Relaxed structures: Pnma Ca3AsN(100) on Pm-3m Ca3BiN(110)

1 cell of Ca3AsN(100) on 2 of Ca3BiN(110), with [001] along [1-10]; the film is strained by +2.9% and +2.7% in the plane and −1.3% along its normal. The learned potential PET-MAD placed the film on the substrate, for up to three pairs of terminations. DFT then relaxed up to 6 Å on each side of the interface, with the rest of the substrate held and the rest of the film rigid, and the same atoms of each slab alone.

The interface (14 As, 14 Bi, 84 Ca and 28 N atoms), relaxed in r2SCAN+rVV10:
140
Lattice="0 6.897 0 -9.7538 0 0 0 0 60.48" pbc="T T F"
Ca -7.319 5.337 7.152
Ca -2.442 5.337 7.152
Ca -4.876 3.282 8.471
Ca 0.001 3.282 8.471
N -7.319 3.603 8.511
N -2.442 3.603 8.511
Bi -4.879 6.813 8.505
Bi -0.002 6.813 8.505
Ca -7.314 1.623 10.035
Ca -2.437 1.623 10.035
Ca -7.314 5.089 10.343
Ca -2.437 5.089 10.343
N -7.317 0.005 11.943
Ca -4.876 0.014 11.926
N -2.44 0.005 11.943
Ca 0.001 0.014 11.926
Bi -4.88 3.398 11.941
Bi -0.003 3.398 11.941
Ca -7.315 1.724 13.633
Ca -2.438 1.724 13.633
Ca -7.315 5.173 13.633
Ca -2.438 5.173 13.633
Bi -4.877 0 15.358
Bi 0 0 15.358
N -7.315 3.449 15.358
Ca -4.877 3.449 15.358
N -2.438 3.449 15.358
Ca 0 3.449 15.358
Ca -7.315 1.724 17.082
Ca -2.438 1.724 17.082
Ca -7.315 5.173 17.082
Ca -2.438 5.173 17.082
N -7.315 0 18.806
Ca -4.877 0 18.806
N -2.438 0 18.806
Ca 0 0 18.806
Bi -4.877 3.449 18.806
Bi 0 3.449 18.806
Ca -7.315 1.724 20.53
Ca -2.438 1.724 20.53
Ca -7.315 5.173 20.53
Ca -2.438 5.173 20.53
Bi -4.877 0 22.255
Bi 0 0 22.255
N -7.315 3.449 22.255
Ca -4.877 3.449 22.255
N -2.438 3.449 22.255
Ca 0 3.449 22.255
Ca -7.315 1.724 23.979
Ca -2.438 1.724 23.979
Ca -7.315 5.173 23.979
Ca -2.438 5.173 23.979
Ca -4.878 -0.001 25.689
Ca -0.001 0.008 25.687
Bi -4.879 3.444 25.701
Bi -0.002 3.442 25.701
N -7.317 6.893 25.697
N -2.441 6.893 25.697
Ca -7.312 1.71 27.429
Ca -2.447 1.711 27.427
Ca -7.329 5.147 27.373
Ca -2.432 5.148 27.374
Bi -4.881 0.009 29.129
Bi -0.005 0.014 29.118
N -7.316 3.453 29.132
N -2.447 3.453 29.131
Ca -0.004 3.405 29.184
Ca -4.881 3.476 29.167
Ca -7.367 5.23 30.73
Ca -2.396 5.226 30.733
Ca -7.25 1.814 30.909
Ca -2.513 1.811 30.905
As -0.009 3.413 32.442
Ca -0.005 0.163 32.532
As -4.885 3.447 32.494
N -7.319 6.868 32.498
N -2.448 6.869 32.498
Ca -4.883 6.71 32.555
Ca -7.497 4.954 33.943
Ca -2.267 4.962 33.947
Ca -7.178 1.533 34.29
Ca -2.59 1.542 34.283
As -0.008 0.005 35.716
Ca -4.883 3.676 35.736
As -4.884 0.001 35.825
Ca -0.007 3.19 35.798
N -7.323 3.445 35.776
N -2.446 3.447 35.776
Ca -7.505 5.383 37.202
Ca -2.262 5.384 37.202
Ca -7.141 1.936 37.618
Ca -2.627 1.935 37.615
As -0.011 3.442 38.989
Ca -4.883 6.64 39.034
Ca -0.007 0.246 39.085
As -4.885 3.447 39.123
N -7.322 6.893 39.061
N -2.448 6.893 39.059
Ca -7.505 4.954 40.504
Ca -2.264 4.956 40.504
Ca -7.141 1.507 40.919
Ca -2.63 1.508 40.915
Ca -4.884 3.694 42.336
As -0.012 6.894 42.291
Ca -0.007 3.193 42.384
N -7.326 3.444 42.361
N -2.448 3.446 42.36
As -4.89 6.89 42.425
Ca -7.505 5.383 43.805
Ca -2.262 5.384 43.805
Ca -7.141 1.936 44.221
Ca -2.627 1.935 44.218
As -0.011 3.442 45.592
Ca -4.883 6.64 45.637
Ca -0.007 0.246 45.689
As -4.885 3.447 45.726
N -7.322 6.893 45.664
N -2.448 6.893 45.662
Ca -7.505 4.954 47.107
Ca -2.264 4.956 47.107
Ca -7.141 1.507 47.522
Ca -2.63 1.508 47.518
As -0.012 0.037 48.817
As -4.887 0.002 48.926
Ca -0.008 3.193 48.942
N -2.441 3.435 48.95
Ca -4.884 3.642 48.935
N -7.331 3.434 48.95
Ca -7.468 5.486 50.232
Ca -2.303 5.487 50.231
Ca -7.21 2.114 51.008
Ca -2.561 2.114 51.007
Ca -4.887 6.881 52.016
Ca -0.009 0.321 52.095
As -0.008 3.67 52.053
As -4.889 3.779 52.118
N -7.361 6.825 52.147
N -2.415 6.826 52.147
Ca -7.382 4.976 53.365
Ca -2.397 4.976 53.364

The strained slab of Pnma Ca3AsN(100) alone (14 As, 42 Ca and 14 N atoms), relaxed in r2SCAN+rVV10:
70
Lattice="0 6.897 0 -9.7538 0 0 0 0 35.84" pbc="T T F"
Ca -7.282 1.943 6.909
Ca -2.492 1.943 6.908
N -7.298 0.076 8.113
N -2.475 0.076 8.112
As -0.01 3.122 8.129
Ca -0.009 0.008 8.247
As -4.887 3.211 8.19
Ca -4.886 6.609 8.183
Ca -7.429 4.778 9.273
Ca -2.343 4.778 9.273
Ca -7.191 1.397 10.038
Ca -2.58 1.398 10.037
Ca -0.009 3.244 11.343
N -7.317 3.442 11.306
N -2.454 3.442 11.306
Ca -4.885 3.682 11.335
As -0.009 6.878 11.329
As -4.885 6.836 11.436
Ca -7.506 5.382 12.759
Ca -2.263 5.383 12.759
Ca -7.141 1.934 13.175
Ca -2.628 1.934 13.172
As -0.012 3.441 14.546
Ca -0.008 0.244 14.642
Ca -4.884 6.639 14.591
N -7.323 6.892 14.618
N -2.449 6.892 14.616
As -4.886 3.446 14.68
Ca -7.506 4.952 16.061
Ca -2.265 4.955 16.061
Ca -7.142 1.506 16.476
Ca -2.631 1.507 16.472
As -0.013 6.893 17.848
Ca -0.008 3.191 17.942
N -7.327 3.443 17.918
N -2.449 3.445 17.917
Ca -4.885 3.693 17.893
As -4.891 6.889 17.982
Ca -7.506 5.382 19.362
Ca -2.263 5.383 19.362
Ca -7.141 1.934 19.778
Ca -2.628 1.934 19.775
As -0.012 3.441 21.149
Ca -0.008 0.244 21.246
Ca -4.884 6.639 21.194
N -7.323 6.892 21.222
N -2.449 6.892 21.22
As -4.886 3.446 21.283
Ca -7.506 4.952 22.664
Ca -2.265 4.955 22.664
Ca -7.142 1.506 23.079
Ca -2.631 1.507 23.076
As -0.013 0.035 24.375
As -4.888 0 24.483
Ca -0.009 3.192 24.499
N -7.332 3.433 24.508
N -2.442 3.434 24.507
Ca -4.885 3.641 24.492
Ca -7.469 5.485 25.789
Ca -2.304 5.486 25.789
Ca -7.212 2.112 26.565
Ca -2.562 2.113 26.564
As -0.009 3.669 27.61
Ca -4.888 6.879 27.573
Ca -0.01 0.32 27.652
As -4.89 3.778 27.675
N -7.362 6.824 27.705
N -2.416 6.824 27.704
Ca -7.383 4.975 28.923
Ca -2.398 4.975 28.921

The interface (14 As, 14 Bi, 84 Ca and 28 N atoms), relaxed in r2SCAN+rVV10:
140
Lattice="0 6.897 0 -9.7538 0 0 0 0 60.48" pbc="T T F"
Ca -7.319 5.337 7.097
Ca -2.442 5.337 7.097
Ca -4.876 3.282 8.416
Ca 0.001 3.282 8.416
Bi -4.879 6.813 8.45
Bi -0.002 6.813 8.45
N -7.319 3.603 8.456
N -2.442 3.603 8.456
Ca -7.314 1.623 9.98
Ca -2.437 1.623 9.98
Ca -7.314 5.089 10.288
Ca -2.437 5.089 10.288
N -7.317 0.005 11.888
Ca -4.876 0.014 11.871
N -2.44 0.005 11.888
Ca 0.001 0.014 11.871
Bi -4.88 3.398 11.886
Bi -0.003 3.398 11.886
Ca -7.315 1.724 13.578
Ca -2.438 1.724 13.578
Ca -7.315 5.173 13.578
Ca -2.438 5.173 13.578
Bi -4.877 0 15.303
Bi 0 0 15.303
N -7.315 3.449 15.303
Ca -4.877 3.449 15.303
N -2.438 3.449 15.303
Ca 0 3.449 15.303
Ca -7.315 1.724 17.027
Ca -2.438 1.724 17.027
Ca -7.315 5.173 17.027
Ca -2.438 5.173 17.027
N -7.315 0 18.751
Ca -4.877 0 18.751
N -2.438 0 18.751
Ca 0 0 18.751
Bi -4.877 3.449 18.751
Bi 0 3.449 18.751
Ca -7.315 1.724 20.475
Ca -2.438 1.724 20.475
Ca -7.315 5.173 20.475
Ca -2.438 5.173 20.475
Bi -4.877 0 22.2
Bi 0 0 22.2
N -7.315 3.449 22.2
Ca -4.877 3.449 22.2
N -2.438 3.449 22.2
Ca 0 3.449 22.2
Ca -7.315 1.724 23.924
Ca -2.438 1.724 23.924
Ca -7.315 5.173 23.924
Ca -2.438 5.173 23.924
Ca -4.877 0.006 25.632
Bi -4.877 3.441 25.646
Bi 0 3.443 25.647
N -7.316 6.892 25.641
N -2.438 6.892 25.641
Ca 0 6.895 25.633
Ca -7.307 5.149 27.321
Ca -2.447 5.147 27.319
Ca -7.322 1.708 27.371
Ca -2.432 1.706 27.373
Bi -4.878 0.011 29.061
Bi 0 0.005 29.073
N -7.319 3.45 29.075
Ca -4.877 3.403 29.125
N -2.435 3.45 29.076
Ca 0 3.472 29.115
Ca -7.264 5.217 30.681
Ca -2.488 5.225 30.674
Ca -7.378 1.804 30.847
Ca -2.373 1.81 30.853
As -4.88 3.408 32.388
As 0 3.44 32.441
N -7.318 6.863 32.442
N -2.435 6.861 32.444
Ca -4.875 0.154 32.483
Ca -9.752 6.708 32.494
Ca -2.604 4.947 33.887
Ca -7.143 4.96 33.896
Ca -7.461 1.539 34.225
Ca -2.291 1.526 34.235
As -4.877 -0.001 35.662
Ca -4.876 3.184 35.738
N -7.316 3.441 35.721
N -2.437 3.439 35.721
Ca -9.752 3.67 35.682
As -9.751 6.888 35.768
Ca -7.131 5.378 37.148
Ca -2.62 5.377 37.149
Ca -7.496 1.929 37.561
Ca -2.255 1.929 37.564
As -4.88 3.435 38.935
Ca -4.875 0.239 39.032
Ca -9.752 6.634 38.98
N -7.317 6.886 39.006
N -2.437 6.887 39.008
As 0 3.441 39.069
Ca -7.133 4.95 40.45
Ca -2.62 4.947 40.45
Ca -7.499 1.502 40.862
Ca -2.256 1.501 40.865
As -4.881 6.888 42.237
Ca -4.876 3.186 42.331
N -7.316 3.44 42.306
N -2.441 3.438 42.308
Ca 0.001 3.688 42.282
As -0.005 6.884 42.372
Ca -7.131 5.378 43.752
Ca -2.62 5.377 43.752
Ca -7.496 1.929 44.165
Ca -2.255 1.929 44.168
As -4.88 3.435 45.539
Ca -4.875 0.239 45.635
Ca -9.752 6.634 45.583
N -7.317 6.886 45.609
N -2.437 6.887 45.611
As 0 3.441 45.673
Ca -7.133 4.95 47.054
Ca -2.62 4.947 47.053
Ca -7.499 1.502 47.465
Ca -2.256 1.501 47.469
Ca -4.885 3.194 48.922
N -7.319 3.411 48.886
N -2.446 3.436 48.868
Ca -9.752 3.7 48.881
As -9.742 6.883 48.949
As -4.801 6.876 48.85
Ca -7.162 5.41 50.207
Ca -2.218 1.681 50.429
Ca -2.593 5.101 50.688
Ca -7.486 1.929 50.911
As -4.891 3.412 52.04
Ca -4.875 0.181 52.118
As -0.072 3.539 52.064
N -7.315 6.636 52.164
Ca -0.046 6.687 52.165
N -2.445 0.321 52.252
Ca -7.268 4.738 53.312
Ca -2.428 2.225 53.423

The strained slab of Pnma Ca3AsN(100) alone (14 As, 42 Ca and 14 N atoms), relaxed in r2SCAN+rVV10:
70
Lattice="0 6.897 0 -9.7538 0 0 0 0 35.84" pbc="T T F"
Ca -7.36 1.939 6.852
Ca -2.392 1.939 6.853
N -7.343 0.071 8.053
N -2.41 0.07 8.054
As -4.876 3.117 8.072
As 0.001 3.209 8.134
Ca -9.752 6.594 8.12
Ca -4.875 0.003 8.187
Ca -7.206 4.774 9.219
Ca -2.544 4.774 9.219
Ca -7.449 1.391 9.979
Ca -2.301 1.39 9.98
N -7.32 3.434 11.25
Ca -4.875 3.234 11.286
N -2.43 3.433 11.251
Ca -9.752 3.674 11.278
As -4.875 6.867 11.269
As -9.752 6.826 11.379
Ca -7.129 5.374 12.703
Ca -2.618 5.373 12.703
Ca -7.494 1.924 13.116
Ca -2.254 1.925 13.119
As -4.878 3.431 14.49
Ca -9.75 6.63 14.534
Ca -4.874 0.235 14.586
As -9.753 3.437 14.624
N -7.315 6.882 14.56
N -2.435 6.883 14.562
Ca -7.132 4.945 16.005
Ca -2.618 4.943 16.005
Ca -7.497 1.498 16.416
Ca -2.255 1.496 16.42
Ca -9.752 3.684 17.837
As -4.879 6.884 17.792
Ca -4.874 3.182 17.885
N -7.315 3.436 17.861
N -2.44 3.434 17.862
As -0.004 6.88 17.926
Ca -7.129 5.374 19.306
Ca -2.618 5.373 19.306
Ca -7.494 1.924 19.719
Ca -2.254 1.925 19.722
As -4.878 3.431 21.093
Ca -9.75 6.63 21.138
Ca -4.874 0.235 21.189
As -9.753 3.437 21.227
N -7.315 6.882 21.163
N -2.435 6.883 21.165
Ca -7.132 4.945 22.608
Ca -2.618 4.943 22.608
Ca -7.497 1.498 23.019
Ca -2.255 1.496 23.023
N -7.317 3.407 24.44
N -2.444 3.432 24.423
Ca -9.751 3.696 24.435
As -4.799 6.872 24.405
Ca -4.884 3.19 24.477
As -9.741 6.878 24.503
Ca -7.161 5.406 25.761
Ca -2.216 1.677 25.984
Ca -2.591 5.097 26.243
Ca -7.484 1.925 26.465
As -4.89 3.408 27.595
As -0.07 3.535 27.619
Ca -4.873 0.177 27.673
N -7.313 6.632 27.718
Ca -0.044 6.683 27.719
N -2.443 0.317 27.807
Ca -7.267 4.734 28.866
Ca -2.426 2.22 28.977
